Relaxed structures from a DFT study of P substituting for Co at the coincidence interface of B20 CoSi(001) with O-terminated α-quartz SiO2(0001)

They can include metastable forms and reference structures, such as a clean host or a free molecule. Learned potentials proposed many of the starting structures, and made any amorphous part.

A periodic cell (Co80O84PSi116), relaxed in r2SCAN with the first 53 atoms held:
281
Lattice="8.7644 0 0 -4.3822 17.5288 0 0.4487 0.4788 22.386" pbc="T T T"
Si 4.961 2.106 0.055
Si 5.24 7.024 0.192
Co 1.742 8.999 0.379
Si 0.798 11.449 0.407
Si 0.875 2.585 0.453
Si -3.545 15.672 0.505
Si 0.904 15.664 0.513
Co 1.72 0.313 0.612
Co 6.08 4.742 0.554
Co 1.71 4.808 0.555
Si 0.775 6.864 0.585
Co 6.117 9.206 0.722
Co 1.696 13.531 0.729
Co 6.09 0.322 0.773
Co -2.66 13.545 0.801
Si -0.496 4.602 1.247
Si 8.269 0.207 1.279
Si -0.508 8.976 1.32
Si 3.877 13.313 1.329
Si 3.868 0.141 1.441
Co 3.057 2.437 1.383
Si 3.843 4.599 1.356
Co -1.408 6.84 1.446
Co 3.075 6.915 1.446
Si 3.875 9.056 1.356
Co -1.292 11.284 1.366
Si -0.504 13.457 1.439
Co 7.423 2.461 1.516
Co 2.893 11.208 1.535
Co -1.381 15.606 1.588
Co 3.031 15.618 1.562
Si 5.923 9.866 20.24
Si 1.779 1.91 20.289
Si 1.935 6.838 20.293
Si 1.665 12.05 20.29
Si -2.712 14.77 20.303
Si 1.408 17.558 20.334
Si 5.902 5.007 20.362
O 5.599 11.293 20.96
O 2.257 5.487 21.055
O 2.32 0.68 21.152
O 5.605 1.396 21.216
O 0.958 2.953 21.24
O -2.026 13.551 21.185
O 5.63 6.295 21.336
O 5.339 15.816 21.296
O 1.158 16.252 21.252
O 1.503 8 21.426
O 6.083 8.739 21.401
O 1.635 10.843 21.438
O 1.351 13.187 21.415
O 6.093 3.86 21.544
Si -2.283 12.115 22.076
Co 0.836 1.57 2.682
Co 5.188 1.595 2.732
Si 1.704 3.804 2.688
Si 6.032 3.798 2.653
Co 0.831 5.948 2.712
Co 5.177 5.956 2.691
Si 1.684 8.201 2.695
Si 6.035 8.174 2.734
Co 0.753 10.286 2.697
Co 5.194 10.337 2.793
Si -2.732 12.511 2.778
Si 1.662 12.565 2.791
Co -3.603 14.711 2.78
Co 0.809 14.727 2.836
Si -2.718 16.947 2.779
Si 1.688 16.945 2.81
Si -1.339 5.958 3.53
Si 3.057 5.985 3.546
Si -1.36 10.351 3.545
Si 3.051 1.593 3.555
Si 7.439 1.596 3.563
Co -0.411 3.735 3.591
Co 3.926 3.723 3.604
Co -0.453 8.1 3.621
Co 3.933 8.122 3.641
Si 3.038 10.353 3.588
Si -1.344 14.731 3.644
Si 3.05 14.733 3.624
Co -0.458 12.477 3.669
Co 3.916 12.481 3.684
Co -0.451 16.876 3.697
Co 3.952 16.893 3.669
Co 1.746 0.281 4.931
Co 6.123 0.276 4.934
Si 0.872 2.409 4.939
Si 5.244 2.408 4.936
Co 1.744 4.645 4.871
Co 6.112 4.638 4.857
Si 0.866 6.785 4.934
Si 5.237 6.773 4.93
Co 1.716 9.029 4.892
Co 6.091 9.028 4.912
Si 0.856 11.164 4.97
Si 5.232 11.169 4.995
Co -2.644 13.403 4.951
Co 1.743 13.407 4.965
Si -3.514 15.564 5.001
Si 0.875 15.574 5.021
Si -0.512 4.604 5.722
Si 3.871 4.589 5.738
Si -0.531 8.984 5.749
Si 3.856 0.213 5.836
Si 8.253 0.241 5.792
Co 3.005 2.434 5.829
Co 7.387 2.472 5.78
Co -1.397 6.827 5.781
Co 2.994 6.846 5.816
Si 3.846 8.981 5.779
Co -1.388 11.226 5.847
Co 2.975 11.223 5.848
Si -0.483 13.355 5.805
Si 3.877 13.368 5.816
Co 3.016 15.635 5.838
Co -1.378 15.625 5.874
Co 5.176 1.528 7.064
Co 0.794 1.557 7.087
Si 1.682 3.748 7.112
Co 0.814 5.905 7.071
Co 5.175 5.912 7.073
Si 6.029 8.147 7.127
Co 0.78 10.292 7.09
Co 5.127 10.283 7.134
Co 0.847 14.701 7.118
Co 5.203 14.696 7.14
Si 6.069 3.732 7.155
Si 1.663 8.152 7.159
Si -2.718 12.511 7.199
Si -2.699 16.933 7.216
Si 1.703 12.555 7.291
Si 1.658 16.963 7.27
Si 7.378 1.559 7.924
Co 3.927 3.737 7.915
Co -0.434 3.761 7.945
Si 3.026 5.956 7.936
Si 7.434 5.961 7.918
Co -0.491 8.078 7.936
Si -1.302 14.613 7.872
Si 3.041 14.803 7.914
Si 2.946 10.317 7.964
Si -1.304 10.371 8.003
Co 3.907 12.484 8.019
Co 3.905 16.975 7.999
Si 3.13 1.592 8.078
Co 3.873 8.101 8.095
Co -0.448 12.465 8.074
Co -0.475 16.835 8.225
Co 1.651 0.344 9.249
Co 6.14 4.681 9.203
Co 6.125 9.076 9.223
Co 1.692 4.636 9.257
Si 5.268 6.784 9.346
Co -2.764 13.358 9.344
Si 0.796 6.763 9.404
Co 1.681 8.914 9.419
Si 5.179 11.117 9.439
Si 0.772 2.416 9.508
Co 1.846 16.151 9.453
Co 5.476 0.864 9.571
Co 2.13 13.618 9.551
Si -2.451 15.698 9.741
Co 4.15 15.219 9.778
Co 7.23 2.604 9.851
Si 4.011 4.673 9.915
Co -0.476 14.552 9.922
Si -0.521 8.875 10.04
Co 2.709 11.195 10.007
P 0.663 12.173 9.959
Co 3.046 2.525 10.108
Co -1.376 6.874 10.138
Si -0.515 4.679 10.169
Co 2.952 6.685 10.21
Si 3.912 9.091 10.159
Si 3.39 17.73 10.18
Si 4.067 13.066 10.508
Si -0.847 17.749 10.479
Si -1.342 12.654 10.773
Si 1.782 14.925 11.268
Si 5.713 2.132 11.387
Si 1.898 5.088 11.41
Si 1.555 9.95 11.424
O 4.023 8.138 11.586
O 3.876 17.712 11.781
O 0.219 4.91 11.902
O 0.234 15.009 11.933
O 4.274 2.731 11.994
O 7.095 6.709 12.014
O -1.096 17.197 12.045
O 0.065 10.149 12.126
O 4.215 12.797 12.133
O -1.58 12.165 12.315
O 2.603 14.817 12.68
O 6.53 1.882 12.799
O 2.56 4.521 12.784
O 2.368 9.637 12.829
Si -0.67 5.939 12.952
Si -0.439 16.066 13.005
Si 7.889 1.025 13.116
Si 3.594 8.617 13.101
Si -0.629 11.169 13.183
Si 3.669 3.475 13.323
Si 3.652 13.757 13.305
O 0.352 1.974 13.599
O 0.491 6.834 13.645
O 4.825 9.351 13.816
O 0.479 12.052 13.941
O 4.845 14.613 13.924
O 0.652 16.803 13.918
O 3.05 7.395 14.008
O -1.417 15.209 13.96
O 4.824 4.277 14.078
O 7.401 4.989 14.057
O 2.927 2.375 14.224
O -1.474 10.261 14.179
O 3.148 17.556 14.337
O 2.965 12.832 14.427
Si 1.445 2.045 14.802
Si 1.642 7.056 14.758
Si 6.009 9.601 14.883
Si -2.625 14.618 14.864
Si 6.153 4.524 14.966
Si 1.778 17.074 15.042
Si 1.617 12.245 15.076
O -2.361 13.121 15.45
O 1.499 0.604 15.498
O 6.467 8.199 15.533
O 1.835 5.72 15.625
O 6.541 3.151 15.705
O 1.215 8.288 15.71
O 1.975 10.825 15.738
O 2.098 15.699 15.818
O 1.082 3.196 15.872
O 5.813 5.679 16.042
O 5.519 10.65 16.008
O 5.621 0.691 16.053
O -2.931 15.562 16.124
O 1.067 13.286 16.185
Si 1.483 9.58 16.633
Si 5.891 12.105 16.618
Si 1.438 4.553 16.671
Si 6.072 7.133 16.684
Si -2.998 17.065 16.697
Si 6.004 2.082 16.797
Si 1.494 14.675 16.91
O 4.532 12.631 17.314
O 4.703 7.639 17.367
O 0.105 9.991 17.367
O 4.707 2.692 17.531
O 0.107 4.954 17.491
O 4.371 17.225 17.502
O 2.71 4.393 17.648
O 0.182 15.331 17.563
O -1.699 17.258 17.628
O 2.635 9.269 17.712
O -1.678 11.939 17.703
O 7.201 1.833 17.843
O 7.271 7.043 17.765
O 2.636 14.363 18.009
Si 3.816 8.454 18.435
Si -0.63 10.948 18.437
Si 3.789 3.574 18.528
Si 3.788 13.366 18.545
Si -0.666 16.364 18.482
Si 8.176 0.772 18.579
Si -0.532 5.993 18.55
O 0.703 1.534 19.134
O 0.34 17.444 19.133
O 4.74 9.522 19.22
O 0.464 11.837 19.235
O 4.749 4.629 19.324
O 0.657 6.79 19.279
O 4.912 14.18 19.341
O 3.205 7.41 19.48
O -1.43 9.995 19.471
O 3.05 12.266 19.498
O -1.503 15.438 19.496
O 3.043 2.632 19.573
O 7.307 5.183 19.605
O 2.911 17.56 19.717

A periodic cell (Co80O84PSi116), relaxed in r2SCAN with the first 53 atoms held:
281
Lattice="8.7644 0 0 -4.3822 17.5288 0 0.4487 0.4788 22.386" pbc="T T T"
Si 4.961 2.106 0.055
Si 5.24 7.024 0.192
Co 1.742 8.999 0.379
Si 0.798 11.449 0.407
Si 0.875 2.585 0.453
Si -3.545 15.672 0.505
Si 0.904 15.664 0.513
Co 1.72 0.313 0.612
Co 6.08 4.742 0.554
Co 1.71 4.808 0.555
Si 0.775 6.864 0.585
Co 6.117 9.206 0.722
Co 1.696 13.531 0.729
Co 6.09 0.322 0.773
Co -2.66 13.545 0.801
Si -0.496 4.602 1.247
Si 8.269 0.207 1.279
Si -0.508 8.976 1.32
Si 3.877 13.313 1.329
Si 3.868 0.141 1.441
Co 3.057 2.437 1.383
Si 3.843 4.599 1.356
Co -1.408 6.84 1.446
Co 3.075 6.915 1.446
Si 3.875 9.056 1.356
Co -1.292 11.284 1.366
Si -0.504 13.457 1.439
Co 7.423 2.461 1.516
Co 2.893 11.208 1.535
Co -1.381 15.606 1.588
Co 3.031 15.618 1.562
Si 5.923 9.866 20.24
Si 1.779 1.91 20.289
Si 1.935 6.838 20.293
Si 1.665 12.05 20.29
Si -2.712 14.77 20.303
Si 1.408 17.558 20.334
Si 5.902 5.007 20.362
O 5.599 11.293 20.96
O 2.257 5.487 21.055
O 2.32 0.68 21.152
O 5.605 1.396 21.216
O 0.958 2.953 21.24
O -2.026 13.551 21.185
O 5.63 6.295 21.336
O 5.339 15.816 21.296
O 1.158 16.252 21.252
O 1.503 8 21.426
O 6.083 8.739 21.401
O 1.635 10.843 21.438
O 1.351 13.187 21.415
O 6.093 3.86 21.544
Si -2.283 12.115 22.076
Co 0.835 1.573 2.683
Co 5.19 1.596 2.736
Si 1.706 3.805 2.691
Si 6.036 3.799 2.657
Co 0.835 5.949 2.712
Co 5.181 5.957 2.69
Si 1.687 8.204 2.697
Si 6.037 8.176 2.733
Co 0.752 10.289 2.699
Co 5.189 10.337 2.797
Si -2.74 12.511 2.778
Si 1.657 12.568 2.794
Co 0.803 14.728 2.841
Co 5.148 14.712 2.781
Si -2.724 16.948 2.78
Si 1.686 16.945 2.811
Si -1.333 5.959 3.53
Si 3.063 5.988 3.545
Si -1.36 10.359 3.548
Si 3.05 1.597 3.556
Si 7.442 1.598 3.567
Co -0.409 3.734 3.6
Co 3.934 3.726 3.607
Co -0.448 8.103 3.623
Co 3.934 8.127 3.647
Si 3.036 10.363 3.594
Si -1.357 14.734 3.645
Si 3.035 14.737 3.64
Co -0.464 12.485 3.673
Co 3.906 12.484 3.688
Co -0.45 16.879 3.697
Co 3.941 16.889 3.673
Co 1.728 0.284 4.927
Co 6.133 0.283 4.938
Si 5.254 2.414 4.947
Co 6.127 4.639 4.866
Co 1.752 4.651 4.872
Si 0.879 6.793 4.932
Si 5.25 6.777 4.928
Co 1.727 9.044 4.896
Co 6.093 9.031 4.906
Co -2.68 13.406 4.94
Si 0.873 2.413 4.951
Si 0.848 11.173 4.977
Si 5.222 11.172 5.003
Co 1.709 13.41 4.971
Si -3.544 15.56 5.002
Si 0.856 15.57 5.035
Si -0.5 4.609 5.732
Si 3.887 4.598 5.742
Si -0.532 8.988 5.75
Si 3.854 0.233 5.815
Si 8.262 0.227 5.809
Co 3.011 2.448 5.822
Co 7.398 2.466 5.804
Co -1.381 6.829 5.775
Co 3.014 6.848 5.81
Si 3.853 8.997 5.79
Co -1.394 11.213 5.837
Si -0.529 13.387 5.81
Si 3.835 13.369 5.826
Co 2.961 11.248 5.889
Co -1.41 15.622 5.853
Co 2.987 15.633 5.895
Co 5.192 1.55 7.081
Co 0.793 1.552 7.11
Si 1.704 3.769 7.106
Co 0.834 5.928 7.068
Co 5.209 5.921 7.072
Si 6.056 8.164 7.112
Co 0.81 10.256 7.082
Co 5.135 10.296 7.139
Co 5.129 14.695 7.138
Si 6.089 3.739 7.18
Si 1.703 8.155 7.154
Si -2.748 12.525 7.174
Co 0.819 14.738 7.181
Si -2.721 16.94 7.194
Si 1.701 17.003 7.225
Si 1.63 12.532 7.329
Co 3.941 3.753 7.92
Si -1.293 6.004 7.93
Si 3.063 5.976 7.937
Co -0.452 8.105 7.942
Si -1.406 14.703 7.928
Si 7.392 1.575 7.956
Co -0.393 3.782 7.958
Si -1.25 10.436 8.04
Si 2.975 10.374 8.032
Co -0.538 12.567 7.964
Si 3.005 14.718 8.02
Co -0.479 16.903 8.05
Si 3.121 1.625 8.064
Co 3.91 8.11 8.081
Co 3.867 12.551 8.114
Co 3.922 16.916 8.11
Co 1.722 4.678 9.239
Co 6.193 4.712 9.211
Co 6.148 9.076 9.186
Co 1.706 0.289 9.272
Si 5.324 6.809 9.336
Co -2.723 13.376 9.255
P 0.877 15.807 9.349
Si 0.849 6.834 9.425
Co 1.784 8.946 9.403
Co 0.705 11.139 9.445
Si 5.281 11.179 9.441
Si 0.856 2.418 9.475
Si -3.459 15.546 9.546
Co 6.017 0.372 9.568
Co 1.43 13.574 9.561
Co 7.31 2.624 9.871
Si 4.056 4.68 9.917
Si -0.489 9.149 10.003
Co -1.09 15.3 10.03
Co 3.028 2.516 10.128
Co -1.299 7.01 10.134
Co 3.026 11.163 10.125
Co 2.895 15.629 10.077
Si -0.474 4.75 10.153
Co 3.005 6.697 10.225
Si 4.032 9.082 10.177
Si 3.905 13.541 10.232
Si 8.268 0.437 10.264
Si -0.811 12.729 10.331
Si -0.754 17.724 10.488
Si 5.8 1.943 11.316
Si 1.948 5.086 11.391
Si 1.599 9.991 11.397
Si 1.49 14.568 11.52
O 4.045 8.083 11.59
O 4.001 12.832 11.774
O 4.347 2.621 11.9
O 0.26 4.943 11.879
O -1.148 12.25 11.908
O 4.137 17.711 11.895
O 7.18 6.805 11.996
O 0.081 9.952 12.12
O 0.016 15.085 12.063
O -1.025 17.395 12.132
O 2.613 4.424 12.718
O 6.573 1.758 12.769
O 2.416 9.665 12.799
Si -0.63 5.973 12.926
O 2.289 14.427 12.936
Si -0.555 11.194 12.983
Si 3.604 8.608 13.088
Si -0.519 16.218 13.125
Si 7.966 1.009 13.175
Si 3.739 3.381 13.237
Si 3.614 13.52 13.202
O 0.342 2.041 13.691
O 0.524 6.832 13.66
O 4.833 14.414 13.72
O 4.828 9.346 13.798
O 0.585 11.956 13.837
O 4.88 4.204 13.993
O 7.419 4.994 13.988
O 3.057 7.409 14.019
O -1.609 10.488 13.957
O 0.652 16.816 14.031
O -1.582 15.445 14.054
O 2.976 2.325 14.178
O 3.163 12.452 14.317
O 3.199 17.519 14.368
Si 1.509 2.043 14.822
Si 1.667 7.034 14.777
Si 6.036 9.697 14.798
Si -2.769 14.653 14.813
Si 6.164 4.571 14.907
Si 1.716 12.128 14.984
Si 1.819 17.109 15.103
O 1.552 0.586 15.485
O 6.558 8.33 15.498
O -2.367 13.216 15.466
O 1.884 5.676 15.6
O 1.951 10.743 15.749
O 6.564 3.264 15.756
O 1.211 8.214 15.776
O 1.195 3.161 15.937
O 5.795 5.809 15.879
O 2.147 15.761 15.908
O 5.556 10.715 15.951
O 1.238 13.29 16.007
O -3.283 15.57 16.026
O 5.694 0.774 16.067
Si 6.104 7.221 16.601
Si 5.913 12.15 16.601
Si 1.468 4.559 16.689
Si 1.465 9.527 16.671
Si -3.074 17.039 16.658
Si 6.02 2.17 16.819
Si 1.53 14.635 16.875
O 4.734 7.705 17.315
O 4.551 12.617 17.329
O 0.085 9.957 17.384
O 4.679 2.734 17.51
O 0.11 4.969 17.461
O 0.177 15.215 17.536
O 4.324 17.32 17.472
O -1.732 17.077 17.555
O 2.701 4.458 17.718
O 7.28 7.045 17.701
O -1.644 11.96 17.673
O 2.619 9.257 17.755
O 7.182 1.935 17.91
O 2.621 14.305 18.018
Si 3.828 8.442 18.429
Si -0.628 10.952 18.43
Si -0.65 16.281 18.45
Si 3.778 3.591 18.545
Si -0.536 6.007 18.521
Si 8.158 0.834 18.586
Si 3.796 13.344 18.557
O 0.712 1.551 19.13
O 0.351 17.379 19.104
O 4.739 9.509 19.23
O 0.478 11.836 19.219
O 4.745 4.63 19.34
O 0.651 6.792 19.275
O 4.909 14.19 19.339
O 3.218 7.378 19.461
O -1.436 10.016 19.47
O 3.068 12.249 19.523
O -1.477 15.403 19.512
O 3.052 2.62 19.574
O 7.292 5.206 19.577
O 2.91 17.59 19.716

A periodic cell (Co81O84Si116), relaxed in r2SCAN with the first 53 atoms held:
281
Lattice="8.7644 0 0 -4.3822 17.5288 0 0.4487 0.4788 22.386" pbc="T T T"
Si 4.961 2.106 0.055
Si 5.24 7.024 0.192
Co 1.742 8.999 0.379
Si 0.798 11.449 0.407
Si 0.875 2.585 0.453
Si -3.545 15.672 0.505
Si 0.904 15.664 0.513
Co 1.72 0.313 0.612
Co 6.08 4.742 0.554
Co 1.71 4.808 0.555
Si 0.775 6.864 0.585
Co 6.117 9.206 0.722
Co 1.696 13.531 0.729
Co 6.09 0.322 0.773
Co -2.66 13.545 0.801
Si -0.496 4.602 1.247
Si 8.269 0.207 1.279
Si -0.508 8.976 1.32
Si 3.877 13.313 1.329
Si 3.868 0.141 1.441
Co 3.057 2.437 1.383
Si 3.843 4.599 1.356
Co -1.408 6.84 1.446
Co 3.075 6.915 1.446
Si 3.875 9.056 1.356
Co -1.292 11.284 1.366
Si -0.504 13.457 1.439
Co 7.423 2.461 1.516
Co 2.893 11.208 1.535
Co -1.381 15.606 1.588
Co 3.031 15.618 1.562
Si 5.923 9.866 20.24
Si 1.779 1.91 20.289
Si 1.935 6.838 20.293
Si 1.665 12.05 20.29
Si -2.712 14.77 20.303
Si 1.408 17.558 20.334
Si 5.902 5.007 20.362
O 5.599 11.293 20.96
O 2.257 5.487 21.055
O 2.32 0.68 21.152
O 5.605 1.396 21.216
O 0.958 2.953 21.24
O -2.026 13.551 21.185
O 5.63 6.295 21.336
O 5.339 15.816 21.296
O 1.158 16.252 21.252
O 1.503 8 21.426
O 6.083 8.739 21.401
O 1.635 10.843 21.438
O 1.351 13.187 21.415
O 6.093 3.86 21.544
Si -2.283 12.115 22.076
Co 0.833 1.568 2.683
Co 5.19 1.591 2.737
Si 1.706 3.799 2.69
Si 6.037 3.793 2.656
Co 0.838 5.944 2.71
Co 5.184 5.952 2.687
Si 1.688 8.2 2.694
Si 6.038 8.172 2.73
Co 0.755 10.285 2.694
Co 5.191 10.336 2.792
Si -2.74 12.51 2.775
Si 1.658 12.565 2.791
Co 0.802 14.726 2.841
Co 5.147 14.71 2.784
Si -2.727 16.943 2.784
Si 1.686 16.942 2.816
Si -1.33 5.949 3.527
Si 3.066 5.979 3.542
Si -1.358 10.35 3.541
Si 3.05 1.589 3.556
Si 7.44 1.588 3.57
Co -0.407 3.723 3.601
Co 3.937 3.716 3.606
Co -0.443 8.094 3.619
Co 3.938 8.118 3.642
Si 3.039 10.355 3.588
Si -1.356 14.732 3.648
Si 3.037 14.736 3.641
Co -0.462 12.479 3.669
Co 3.907 12.478 3.691
Co -0.451 16.872 3.703
Co 3.938 16.878 3.687
Co 1.73 0.277 4.929
Si 5.257 2.396 4.95
Co 1.758 4.64 4.87
Co 6.133 4.628 4.863
Si 0.884 6.781 4.929
Si 5.257 6.766 4.923
Co 1.734 9.032 4.891
Co 6.099 9.018 4.899
Co -2.679 13.402 4.936
Co 6.14 0.265 4.952
Si 0.872 2.4 4.953
Si 0.854 11.163 4.966
Si 5.228 11.163 4.995
Co 1.73 13.402 4.964
Si -3.543 15.554 5.021
Si 0.863 15.567 5.034
Si -0.494 4.593 5.734
Si 3.895 4.586 5.738
Si -0.526 8.973 5.743
Si 3.855 0.22 5.829
Si 8.254 0.211 5.833
Co 3.015 2.441 5.816
Co 7.398 2.449 5.81
Co -1.373 6.813 5.771
Co 3.023 6.832 5.804
Si 3.864 8.98 5.781
Co -1.389 11.195 5.821
Si -0.538 13.364 5.8
Si 3.842 13.36 5.838
Co 2.972 11.225 5.868
Co -1.408 15.606 5.871
Co 2.977 15.626 5.924
Co 0.796 1.546 7.114
Co 5.209 1.53 7.081
Si 1.712 3.758 7.105
Co 0.846 5.911 7.065
Co 5.222 5.905 7.066
Si 1.713 8.135 7.145
Si 6.068 8.146 7.104
Co 0.82 10.239 7.068
Co 5.153 10.28 7.125
Co 0.817 14.657 7.114
Si 6.1 3.726 7.175
Si -2.724 12.524 7.16
Co 5.132 14.682 7.155
Si -2.718 16.932 7.202
Si 1.659 12.5 7.322
Si 1.663 16.929 7.358
Co 3.957 3.742 7.914
Si -1.281 5.983 7.927
Si 3.076 5.958 7.932
Co -0.436 8.083 7.934
Si 3.12 1.622 8.046
Si 7.396 1.557 7.971
Co -0.38 3.763 7.965
Si 2.994 10.337 7.995
Si -1.244 10.41 8.022
Co -0.512 12.526 7.957
Si -1.306 14.703 7.983
Co -0.524 16.939 8.035
Co 3.923 8.088 8.068
Co 3.895 12.516 8.081
Si 2.965 14.713 8.069
Co 3.931 16.909 8.114
Co 1.744 4.661 9.243
Co 6.208 4.69 9.207
Co 6.163 9.053 9.178
Co -2.683 13.34 9.236
Co 1.735 0.29 9.278
Si 5.336 6.787 9.33
Co 0.895 15.672 9.348
Si 0.865 6.814 9.422
Co 1.796 8.93 9.394
Co 0.726 11.112 9.426
Si 5.287 11.158 9.44
Si 0.904 2.411 9.491
Si -3.478 15.508 9.515
Co 6.091 0.389 9.611
Co 1.732 13.364 9.605
Co 7.361 2.608 9.892
Si 4.074 4.665 9.917
Si -0.474 9.119 9.986
Co -1.279 15.436 10.025
Co 3.101 2.497 10.114
Co -1.286 6.987 10.129
Co 3.017 11.134 10.061
Co 3.057 15.619 10.087
Si -0.452 4.735 10.156
Co 3.021 6.684 10.22
Si 4.053 9.063 10.162
Si 8.346 0.421 10.287
Si -0.775 12.703 10.312
Si 4.001 13.434 10.283
Si -0.625 17.66 10.444
Si 5.827 1.951 11.329
Si 1.965 5.082 11.396
Si 1.602 10.001 11.387
Si 1.348 14.629 11.383
O 4.059 8.079 11.58
O 4.369 2.611 11.909
O 0.278 4.941 11.884
O -1.141 12.225 11.874
O 4.169 12.938 11.875
O 4.176 17.717 11.924
O 7.181 6.784 11.987
O 0.11 9.957 12.145
O -0.962 17.362 12.094
O -0.07 14.964 12.158
O 2.627 4.413 12.719
O 2.343 14.63 12.709
O 6.602 1.775 12.778
O 2.459 9.705 12.771
Si -0.626 5.965 12.927
Si -0.558 11.198 12.981
Si 3.614 8.617 13.073
Si -0.523 16.198 13.137
Si 7.987 1.017 13.194
Si 3.754 3.372 13.242
Si 3.59 13.703 13.184
O 0.358 2.055 13.705
O 0.51 6.836 13.668
O 4.837 9.331 13.803
O 4.749 14.606 13.817
O -1.615 10.487 13.944
O 0.541 11.993 13.854
O 4.886 4.205 14.001
O 7.425 4.981 13.985
O 3.043 7.418 13.988
O 0.662 16.809 14.026
O -1.618 15.526 14.107
O 2.994 2.313 14.18
O 3.061 12.656 14.289
O 3.205 17.537 14.386
Si 1.526 2.059 14.832
Si 1.66 7.074 14.77
Si 6.037 9.707 14.8
Si 6.172 4.572 14.912
Si -2.798 14.721 14.86
Si 1.676 12.206 14.986
Si 1.819 17.113 15.103
O -2.413 13.244 15.438
O 1.551 0.611 15.515
O 6.567 8.35 15.515
O 1.882 5.747 15.639
O 1.218 8.3 15.719
O 1.99 10.823 15.739
O 6.566 3.267 15.767
O 1.226 3.207 15.92
O 5.81 5.821 15.873
O 5.547 10.738 15.939
O 2.15 15.763 15.907
O 1.159 13.323 16.041
O 5.69 0.776 16.073
O -3.238 15.586 16.138
Si 6.107 7.232 16.604
Si 1.487 9.593 16.64
Si 5.897 12.177 16.585
Si 1.472 4.595 16.695
Si -3.076 17.083 16.704
Si 6.004 2.176 16.824
Si 1.506 14.664 16.889
O 4.733 7.709 17.314
O 4.535 12.637 17.321
O 0.104 10.013 17.359
O 4.653 2.748 17.49
O 0.102 4.975 17.461
O 0.16 15.277 17.531
O 4.295 17.359 17.473
O -1.753 17.161 17.625
O 2.694 4.486 17.735
O 7.277 7.053 17.711
O 2.629 9.279 17.726
O -1.654 11.987 17.656
O 7.144 1.955 17.942
O 2.597 14.316 18.029
Si 3.822 8.453 18.419
Si -0.636 10.979 18.416
Si 3.77 3.6 18.544
Si -0.54 6.011 18.525
Si -0.667 16.319 18.467
Si 8.138 0.858 18.6
Si 3.784 13.357 18.555
O 0.698 1.569 19.136
O 0.347 17.404 19.116
O 4.731 9.51 19.238
O 0.464 11.85 19.23
O 4.746 4.628 19.34
O 0.646 6.791 19.283
O 4.902 14.193 19.342
O 3.203 7.388 19.447
O -1.448 10.026 19.443
O 3.063 12.252 19.517
O -1.478 15.408 19.515
O 3.049 2.622 19.571
O 7.291 5.205 19.579
O 2.912 17.59 19.728
